Relaxed structures: Pm-3m TmIn3(100) on P63mc AlN(10-10)

3 cells of TmIn3(100) on 4 of AlN(10-10), with [011] along [1-210]; the film is strained by +2.9% and −3.7% in the plane and +0.5% along its normal. The learned potential PET-MAD placed the film on the substrate, for up to three pairs of terminations. DFT then relaxed up to 6 Å on each side of the interface, with the rest of the substrate held and the rest of the film rigid, and the same atoms of each slab alone.

The interface (56 Al, 27 In, 56 N and 9 Tm atoms), relaxed in r2SCAN+rVV10:
148
Lattice="-6.2031 0 0 -3.1016 -9.9436 0 0 0 44.8" pbc="T T F"
N -6.205 -6.856 6.874
N -3.103 -6.856 6.874
N -6.205 -1.884 6.874
N -3.103 -1.884 6.874
Al -6.206 -5.106 7.07
Al -3.104 -5.106 7.07
Al -6.206 -0.134 7.07
Al -3.104 -0.134 7.07
Al -7.755 -7.439 7.64
Al -4.653 -7.439 7.64
Al -4.653 -2.468 7.64
Al -1.552 -2.468 7.64
N -7.757 -9.339 7.703
N -4.655 -9.339 7.703
N -4.655 -4.367 7.703
N -1.553 -4.367 7.703
N -7.755 -6.879 9.513
N -4.654 -6.879 9.513
Al -7.755 -4.994 9.549
Al -4.654 -4.994 9.549
N -4.654 -1.907 9.513
N -1.552 -1.907 9.513
Al -4.654 -0.023 9.549
Al -1.552 -0.023 9.549
N -6.205 -9.357 10.4
N -3.103 -9.357 10.4
Al -6.204 -7.454 10.396
Al -3.103 -7.454 10.396
N -6.205 -4.386 10.4
N -3.103 -4.386 10.4
Al -6.204 -2.482 10.396
Al -3.103 -2.482 10.396
N -6.203 -6.878 12.194
N -3.102 -6.878 12.194
Al -6.203 -4.98 12.194
Al -3.102 -4.98 12.194
N -6.203 -1.906 12.194
N -3.102 -1.906 12.194
Al -6.203 -0.008 12.194
Al -3.102 -0.008 12.194
N -7.754 -9.364 13.089
N -4.652 -9.364 13.089
Al -7.754 -7.466 13.089
Al -4.652 -7.466 13.089
N -4.652 -4.392 13.089
N -1.551 -4.392 13.089
Al -4.652 -2.494 13.089
Al -1.551 -2.494 13.089
N -7.754 -6.878 14.88
N -4.652 -6.878 14.88
Al -7.754 -4.98 14.88
Al -4.652 -4.98 14.88
N -4.652 -1.906 14.88
N -1.551 -1.906 14.88
Al -4.652 -0.008 14.88
Al -1.551 -0.008 14.88
N -6.203 -9.364 15.776
N -3.102 -9.364 15.776
Al -6.203 -7.466 15.776
Al -3.102 -7.466 15.776
N -6.203 -4.392 15.776
N -3.102 -4.392 15.776
Al -6.203 -2.494 15.776
Al -3.102 -2.494 15.776
N -6.203 -6.878 17.566
N -3.102 -6.878 17.566
Al -6.203 -4.98 17.566
Al -3.102 -4.98 17.566
N -6.203 -1.906 17.566
N -3.102 -1.906 17.566
Al -6.203 -0.008 17.566
Al -3.102 -0.008 17.566
N -7.754 -9.364 18.462
N -4.652 -9.364 18.462
Al -7.754 -7.466 18.462
Al -4.652 -7.466 18.462
N -4.652 -4.392 18.462
N -1.551 -4.392 18.462
Al -4.652 -2.494 18.462
Al -1.551 -2.494 18.462
N -4.642 -1.902 20.249
N -1.561 -1.902 20.25
N -7.739 -6.876 20.264
N -4.669 -6.876 20.264
Al -4.639 -4.98 20.256
Al -1.566 -4.981 20.256
Al -4.633 -0.002 20.252
Al -1.571 -0.002 20.252
N -3.102 -9.354 21.081
Al -3.102 -7.461 21.123
N -6.205 -4.388 21.118
Al -6.203 -2.494 21.108
N -6.204 -9.356 21.204
Al -6.205 -7.463 21.202
N -3.102 -4.394 21.181
Al -3.101 -2.5 21.161
Al -6.202 -0.023 22.826
N -3.104 -6.869 22.888
Al -6.206 -4.902 22.897
N -6.201 -1.91 22.889
Al -3.103 -4.981 23.024
N -3.101 -1.912 22.959
Al -3.104 -0.012 23.044
N -6.207 -6.84 23.093
N -7.837 -9.398 23.836
N -4.573 -9.396 23.829
Al -4.577 -7.53 23.847
Al -4.681 -2.5 23.836
Al -1.517 -2.494 23.835
Al -7.837 -7.533 23.853
N -4.679 -4.388 23.896
N -1.528 -4.385 23.905
Tm -6.203 -5.537 25.596
Tm -3.136 -9.719 25.706
In -3.102 -6.711 26.228
Tm -3.079 -3.583 26.245
In -6.177 -2.716 26.438
In -3.142 -0.365 26.355
In -7.745 -8.39 28.344
In -4.666 -8.376 28.355
In -7.723 -5.049 28.436
In -4.678 -5.032 28.427
In -4.656 -1.627 28.645
In -1.535 -1.62 28.622
Tm -6.202 -6.734 30.69
In -3.101 -6.735 30.669
In -6.2 -3.41 30.797
Tm -3.092 -3.429 30.777
In -3.097 -0.043 30.835
Tm -6.202 -0.044 30.888
In -7.751 -8.36 33.051
In -4.649 -8.36 33.051
In -7.751 -5.045 33.051
In -4.649 -5.045 33.051
In -4.649 -1.731 33.051
In -1.547 -1.731 33.051
Tm -6.202 -6.705 35.328
Tm -3.101 -3.391 35.328
Tm -6.202 -0.076 35.328
In -3.1 -6.705 35.461
In -6.202 -3.391 35.461
In -3.1 -0.076 35.461
In -7.75 -8.365 37.816
In -4.649 -8.359 37.823
In -4.648 -5.05 37.816
In -7.75 -5.044 37.823
In -4.649 -1.73 37.823
In -1.546 -1.736 37.816

The strained slab of Pm-3m TmIn3(100) alone (27 In and 9 Tm atoms), relaxed in r2SCAN+rVV10:
36
Lattice="-6.2031 0 0 -3.1016 -9.9436 0 0 0 25.6" pbc="T T F"
In -6.211 -9.928 6.992
In -3.109 -6.614 6.992
In -6.211 -3.299 6.992
Tm -3.109 -9.928 7.186
Tm -6.21 -6.614 7.186
Tm -3.109 -3.299 7.186
In -7.761 -8.271 9.343
In -4.66 -4.957 9.343
In -1.558 -1.642 9.343
In -4.66 -8.271 9.36
In -1.558 -4.957 9.36
In -4.66 -1.642 9.36
In -6.21 -9.929 11.672
Tm -3.108 -9.929 11.654
Tm -6.21 -6.614 11.654
In -3.108 -6.614 11.672
In -6.21 -3.3 11.672
Tm -3.108 -3.3 11.654
In -7.76 -8.271 13.932
In -4.658 -8.271 13.932
In -4.658 -4.957 13.932
In -1.557 -4.957 13.932
In -4.658 -1.642 13.932
In -1.557 -1.642 13.932
Tm -3.11 -9.931 16.208
Tm -6.211 -6.617 16.208
Tm -3.11 -3.302 16.208
In -6.211 -9.931 16.341
In -3.11 -6.617 16.341
In -6.211 -3.302 16.341
In -7.759 -8.277 18.697
In -4.658 -8.271 18.704
In -4.657 -4.962 18.697
In -1.556 -4.956 18.704
In -4.658 -1.641 18.704
In -1.556 -1.647 18.697

The interface (56 Al, 27 In, 56 N and 9 Tm atoms), relaxed in r2SCAN+rVV10:
148
Lattice="-6.2031 0 0 -3.1016 -9.9436 0 0 0 44.8" pbc="T T F"
N -6.205 -6.856 6.887
N -3.103 -6.856 6.887
N -6.205 -1.884 6.887
N -3.103 -1.884 6.887
Al -6.206 -5.106 7.083
Al -3.104 -5.106 7.083
Al -6.206 -0.134 7.083
Al -3.104 -0.134 7.083
N -7.757 -9.339 7.716
N -4.655 -9.339 7.716
Al -7.755 -7.439 7.653
Al -4.653 -7.439 7.653
N -4.655 -4.367 7.716
N -1.553 -4.367 7.716
Al -4.653 -2.468 7.653
Al -1.552 -2.468 7.653
N -7.755 -6.879 9.527
N -4.654 -6.879 9.527
N -4.654 -1.907 9.527
N -1.552 -1.907 9.527
Al -7.755 -4.994 9.563
Al -4.654 -4.994 9.563
Al -4.654 -0.023 9.563
Al -1.552 -0.023 9.563
N -6.205 -9.357 10.413
N -3.103 -9.357 10.413
Al -6.204 -7.454 10.409
Al -3.103 -7.454 10.409
N -6.205 -4.386 10.413
N -3.103 -4.386 10.413
Al -6.204 -2.482 10.409
Al -3.103 -2.482 10.409
N -6.203 -6.878 12.207
N -3.102 -6.878 12.207
Al -6.203 -4.98 12.207
Al -3.102 -4.98 12.207
N -6.203 -1.906 12.207
N -3.102 -1.906 12.207
Al -6.203 -0.008 12.207
Al -3.102 -0.008 12.207
N -7.754 -9.364 13.103
N -4.652 -9.364 13.103
Al -7.754 -7.466 13.103
Al -4.652 -7.466 13.103
N -4.652 -4.392 13.103
N -1.551 -4.392 13.103
Al -4.652 -2.494 13.103
Al -1.551 -2.494 13.103
N -7.754 -6.878 14.893
N -4.652 -6.878 14.893
Al -7.754 -4.98 14.893
Al -4.652 -4.98 14.893
N -4.652 -1.906 14.893
N -1.551 -1.906 14.893
Al -4.652 -0.008 14.893
Al -1.551 -0.008 14.893
N -6.203 -9.364 15.789
N -3.102 -9.364 15.789
Al -6.203 -7.466 15.789
Al -3.102 -7.466 15.789
N -6.203 -4.392 15.789
N -3.102 -4.392 15.789
Al -6.203 -2.494 15.789
Al -3.102 -2.494 15.789
N -6.203 -6.878 17.579
N -3.102 -6.878 17.579
Al -6.203 -4.98 17.579
Al -3.102 -4.98 17.579
N -6.203 -1.906 17.579
N -3.102 -1.906 17.579
Al -6.203 -0.008 17.579
Al -3.102 -0.008 17.579
N -7.754 -9.364 18.475
N -4.652 -9.364 18.475
Al -7.754 -7.466 18.475
Al -4.652 -7.466 18.475
N -4.652 -4.392 18.475
N -1.551 -4.392 18.475
Al -4.652 -2.494 18.475
Al -1.551 -2.494 18.475
N -7.751 -6.874 20.26
N -4.654 -6.875 20.26
Al -4.652 -4.969 20.268
Al -1.55 -4.969 20.268
N -4.652 -1.899 20.267
N -1.55 -1.899 20.267
Al -4.651 -0.006 20.284
Al -1.55 -0.006 20.285
Al -6.202 -7.476 21.143
Al -3.101 -7.479 21.129
N -3.101 -4.373 21.147
N -6.203 -9.366 21.193
N -3.101 -9.369 21.19
N -6.202 -4.378 21.151
Al -6.202 -2.482 21.165
Al -3.101 -2.479 21.164
N -6.202 -6.846 22.931
N -3.1 -6.842 22.897
Al -3.1 -4.957 22.945
Al -6.202 -9.936 23.036
Al -3.1 -9.939 23.034
Al -6.201 -4.959 22.954
N -6.201 -1.894 22.97
N -3.101 -1.893 22.97
Al -7.764 -7.435 23.741
Al -4.64 -7.436 23.741
N -4.651 -4.417 23.809
N -1.548 -4.416 23.806
Al -4.651 -2.547 23.836
Al -1.548 -2.547 23.834
N -7.754 -9.278 23.856
N -4.65 -9.279 23.854
In -7.816 -5.37 25.941
In -4.583 -5.38 25.939
In -4.63 -9.05 26.14
In -7.775 -9.043 26.142
In -4.634 -2.135 26.459
In -1.56 -2.139 26.453
Tm -6.195 -7.125 28.306
In -6.192 -3.846 28.395
In -3.094 -7.155 28.458
Tm -3.092 -3.975 28.591
In -3.102 -0.602 28.612
Tm -6.204 -0.441 28.646
In -7.741 -8.758 30.764
In -4.657 -8.754 30.769
In -7.733 -5.545 30.769
In -4.66 -5.539 30.76
In -4.654 -2.219 30.815
In -1.533 -2.222 30.807
Tm -6.197 -7.166 33.046
In -3.095 -7.166 33.046
In -6.197 -3.851 33.046
Tm -3.095 -3.851 33.046
Tm -6.197 -0.537 33.046
In -3.095 -0.537 33.046
In -7.751 -8.822 35.39
In -4.65 -8.822 35.39
In -7.752 -5.508 35.39
In -4.649 -5.507 35.39
In -4.65 -2.193 35.39
In -1.548 -2.192 35.39
Tm -6.202 -7.165 37.64
Tm -3.1 -3.85 37.64
Tm -6.202 -0.535 37.64
In -3.1 -7.164 37.762
In -6.202 -3.85 37.762
In -3.1 -0.535 37.762

The strained slab of Pm-3m TmIn3(100) alone (27 In and 9 Tm atoms), relaxed in r2SCAN+rVV10:
36
Lattice="-6.2031 0 0 -3.1016 -9.9436 0 0 0 25.6" pbc="T T F"
In -7.736 -8.775 7.014
In -4.634 -8.774 7.024
In -7.736 -5.459 7.023
In -4.634 -5.461 7.012
In -4.634 -2.144 7.024
In -1.533 -2.145 7.013
In -3.084 -7.117 9.371
In -6.185 -3.803 9.371
In -3.083 -0.488 9.372
Tm -6.186 -7.117 9.487
Tm -3.084 -3.803 9.486
Tm -6.185 -0.489 9.487
In -7.736 -8.774 11.707
In -4.635 -8.774 11.719
In -7.736 -5.46 11.719
In -4.635 -5.46 11.707
In -4.635 -2.145 11.719
In -1.533 -2.145 11.707
Tm -6.185 -7.117 13.986
In -3.083 -7.117 13.986
In -6.185 -3.803 13.986
Tm -3.083 -3.803 13.986
Tm -6.185 -0.488 13.986
In -3.083 -0.488 13.986
In -7.739 -8.773 16.331
In -4.638 -8.774 16.331
In -7.74 -5.459 16.331
In -4.638 -5.458 16.331
In -4.638 -2.145 16.331
In -1.536 -2.144 16.331
Tm -6.19 -7.116 18.58
Tm -3.088 -3.801 18.58
Tm -6.19 -0.487 18.58
In -3.088 -7.115 18.703
In -6.19 -3.801 18.703
In -3.089 -0.486 18.703
